Relaxed surfaces of Cs6TlGaSb4 (P-1)

Miller indices refer to the conventional cell with roughly a = 10.3 Å, b = 13.0 Å, c = 10.6 Å, alpha = 90.0°, beta = 66.2°, gamma = 71.5°. A slab's termination, or an adsorbate's site, needn't be the most stable one. Unless it was free, the lattice is the bulk crystal's, which may come from another functional.

A (001) slab (24 Cs, 4 Ga, 16 Sb and 4 Tl atoms), relaxed in r2SCAN:
48
Lattice="10.2868 0 0 -4.1282 12.3516 0 0 0 34.2345" pbc="T T F"
Cs 2.896 7.74 8.497
Cs 4.921 1.735 8.55
Cs 0.554 0.187 9.026
Cs -1.493 6.35 9.034
Sb 0.163 10.348 9.334
Sb 2.072 4.133 9.63
Sb 8.111 2.701 10.474
Sb 5.867 8.814 10.729
Tl -1.717 9.702 11.245
Ga 0.23 3.519 11.283
Cs 2.901 11.215 12.011
Cs 4.954 5.126 12.075
Cs 3.023 1.033 12.73
Cs 1.042 7.178 12.713
Tl 7.868 2.629 13.316
Ga 5.943 8.828 13.371
Sb 0.251 3.544 13.96
Sb -1.904 9.616 14.137
Sb 4.053 8.218 14.975
Sb 5.909 1.962 15.125
Cs 5.421 12.082 15.398
Cs 7.41 5.914 15.475
Cs 3.393 4.603 16.403
Cs 1.368 10.708 16.474
Cs 9.071 3.061 17.76
Cs 7.047 9.166 17.831
Cs 5.018 1.688 18.836
Cs 3.029 7.855 18.76
Sb 4.53 11.807 19.11
Sb 6.386 5.551 19.259
Sb 2.056 4.153 20.098
Sb -0.099 10.225 20.274
Ga 4.496 4.941 20.863
Tl 2.572 11.14 20.919
Cs 1.258 0.385 21.504
Cs -0.889 6.591 21.521
Cs 7.539 2.554 22.223
Cs 5.485 8.643 22.159
Tl 1.87 4.067 22.989
Ga -0.077 10.25 22.952
Sb 4.572 4.955 23.506
Sb 2.329 11.068 23.761
Sb -1.919 9.637 24.604
Sb -0.011 3.422 24.901
Cs 3.727 1.23 25.208
Cs 1.645 7.42 25.201
Cs 7.544 6.029 25.738
Cs 5.519 12.034 25.684

A (101) slab (24 Cs, 4 Ga, 16 Sb and 4 Tl atoms), relaxed in r2SCAN:
48
Lattice="11.4105 0 0 -3.7074 12.4843 0 0 0 31.1631" pbc="T T F"
Cs 4.801 4.742 8.074
Cs 2.967 11.141 8.075
Cs 9.324 6.114 8.952
Cs 7.514 12.464 9.078
Sb 3.754 1.103 9.332
Sb 6.55 8.745 9.327
Sb 1.661 7.251 9.356
Sb 8.193 2.429 9.557
Cs 0.55 3.581 10.549
Tl 4.175 8.015 10.489
Cs -1.234 9.783 10.494
Ga 5.974 1.786 10.63
Ga 1.195 7.129 11.975
Tl 2.997 0.892 12.102
Cs 6.585 5.331 12.077
Cs 4.608 11.578 12.144
Sb -1.096 6.47 12.916
Sb 0.515 0.125 13.026
Sb 5.49 1.673 13.28
Sb 3.418 7.786 13.294
Cs 9.232 2.79 13.8
Cs 7.323 8.918 13.752
Cs 2.348 4.127 14.42
Cs 0.5 10.297 14.386
Cs -0.641 6.563 16.743
Cs 1.207 0.394 16.777
Cs 5.795 1.772 17.412
Cs 3.886 7.901 17.363
Sb 9.7 2.905 17.869
Sb 7.627 9.018 17.883
Sb 1.193 10.565 18.138
Sb 2.803 4.221 18.247
Cs 4.802 11.597 19.019
Cs 6.533 5.359 19.086
Tl -1.29 9.799 19.061
Ga 0.512 3.562 19.188
Ga 7.144 8.905 20.533
Cs 1.157 7.11 20.614
Cs 2.941 0.908 20.67
Tl 8.943 2.676 20.674
Sb 4.924 8.262 21.607
Sb 6.567 1.946 21.836
Sb 0.047 3.44 21.807
Sb -2.047 9.587 21.831
Cs 1.897 10.711 22.085
Cs 3.794 4.577 22.212
Cs 8.317 5.948 23.09
Cs 6.443 12.034 23.088

A (010) slab (12 Cs, 2 Ga, 8 Sb and 2 Tl atoms), relaxed in r2SCAN:
24
Lattice="10.2868 0 0 -6.0061 9.7018 0 0 0 27.1789" pbc="T T F"
Cs 5.761 4.994 8.265
Cs 2.906 1.249 8.807
Sb 4.586 8.319 9.269
Cs 1.316 6.117 9.531
Tl 8.635 0.493 9.75
Sb -1.821 3.3 10.436
Sb -0.045 9.466 10.695
Ga 6.021 2.38 11.051
Sb 4.049 3.873 11.734
Cs -3.14 6.875 11.658
Cs 1.037 1.491 12.683
Cs 3.058 7.573 12.873
Cs 7.381 3.933 14.306
Cs 5.122 0.314 14.496
Sb -3.897 7.634 15.445
Cs 3.292 4.632 15.521
Ga 4.418 9.126 16.128
Sb 0.197 2.04 16.484
Sb 1.973 8.206 16.743
Tl 7.81 1.312 17.429
Cs -1.163 5.389 17.648
Sb 5.853 3.188 17.91
Cs 3.253 0.556 18.372
Cs 4.678 6.513 18.914

A (140) slab (48 Cs, 8 Ga, 32 Sb and 8 Tl atoms), relaxed in r2SCAN with the first 24 atoms held:
96
Lattice="10.6043 0 0 4.6134 35.3211 0 0 0 29.4309" pbc="T T F"
Cs 2.494 2.112 14.701
Cs 8.837 2.865 14.687
Sb 5.444 4.721 14.723
Cs 1.487 6.301 14.674
Ga 6.074 7.19 14.698
Sb 8.504 8.278 14.7
Sb 4.237 9.14 14.681
Tl 6.726 10.554 14.7
Cs 11.32 11.321 14.674
Sb 7.516 13.184 14.729
Cs 4.037 14.809 14.688
Cs 10.426 15.652 14.699
Cs 4.777 19.669 14.732
Cs 11.165 20.512 14.743
Sb 7.686 22.137 14.702
Tl 8.476 24.767 14.731
Sb 10.965 26.181 14.749
Sb 6.698 27.043 14.731
Ga 9.129 28.131 14.733
Sb 9.758 30.6 14.708
Cs 6.365 32.456 14.744
Cs 12.708 33.209 14.73
Cs 3.882 24 14.757
Cs 13.716 29.02 14.757
Cs 1.978 6.812 7.7
Cs 11.002 11.178 7.759
Tl 6.027 7.223 8.067
Sb 4.419 9.669 8.157
Ga 6.931 10.566 8.199
Sb 8.6 8.464 8.269
Cs 4.186 13.905 8.294
Cs 10.287 15.65 8.327
Cs 2.538 2.004 8.37
Cs 8.627 3.261 8.531
Sb 5.125 4.621 8.463
Sb 7.707 12.99 8.523
Tl 2.726 19.38 11.19
Cs 6.752 19.804 11.176
Cs 10.512 22.173 11.231
Cs 10.69 33.097 11.193
Tl 14.896 33.515 11.237
Sb 4.323 16.991 11.327
Sb 8.568 0.546 11.439
Sb 0.932 4.072 11.425
Cs 3.787 6.779 11.426
Cs 9.073 10.881 11.448
Sb 11.882 13.579 11.434
Ga 12.476 16.052 11.415
Sb 10.713 18.132 11.368
Ga 0.391 1.576 11.49
Cs 8.14 6.128 11.456
Cs 4.704 11.598 11.531
Cs 7.972 15.171 11.528
Sb 6.818 34.9 11.463
Cs 4.93 2.537 11.601
Sb 3.522 22.006 11.596
Cs 6.21 24.492 11.626
Cs 11.337 28.413 11.606
Sb 13.971 30.93 11.569
Cs 6.918 29.89 11.754
Cs 8.284 5.431 17.677
Cs 3.866 6.908 17.825
Cs 8.992 10.829 17.805
Sb 11.68 13.315 17.835
Cs 10.272 32.784 17.83
Sb 1.232 4.391 17.862
Cs 7.23 20.15 17.903
Cs 10.498 23.723 17.9
Ga 14.812 33.745 17.941
Sb 8.384 0.421 17.968
Ga 2.726 19.269 18.016
Sb 3.32 21.742 17.997
Cs 6.13 24.441 17.983
Cs 11.415 28.542 18.005
Cs 7.062 29.193 17.975
Sb 14.271 31.249 18.006
Sb 6.635 34.775 17.992
Sb 4.489 17.189 18.063
Sb 10.879 18.33 18.104
Tl 0.306 1.806 18.194
Cs 4.513 2.224 18.238
Cs 4.69 13.148 18.2
Tl 12.476 15.941 18.241
Cs 8.451 15.518 18.255
Sb 7.495 22.331 20.908
Cs 6.575 32.06 20.9
Sb 10.077 30.7 20.968
Cs 4.915 19.671 21.103
Cs 11.016 21.416 21.137
Cs 12.665 33.317 21.061
Ga 8.271 24.755 21.232
Sb 6.603 26.858 21.162
Sb 10.783 25.652 21.274
Tl 9.175 28.098 21.364
Cs 4.2 24.143 21.672
Cs 13.224 28.509 21.731
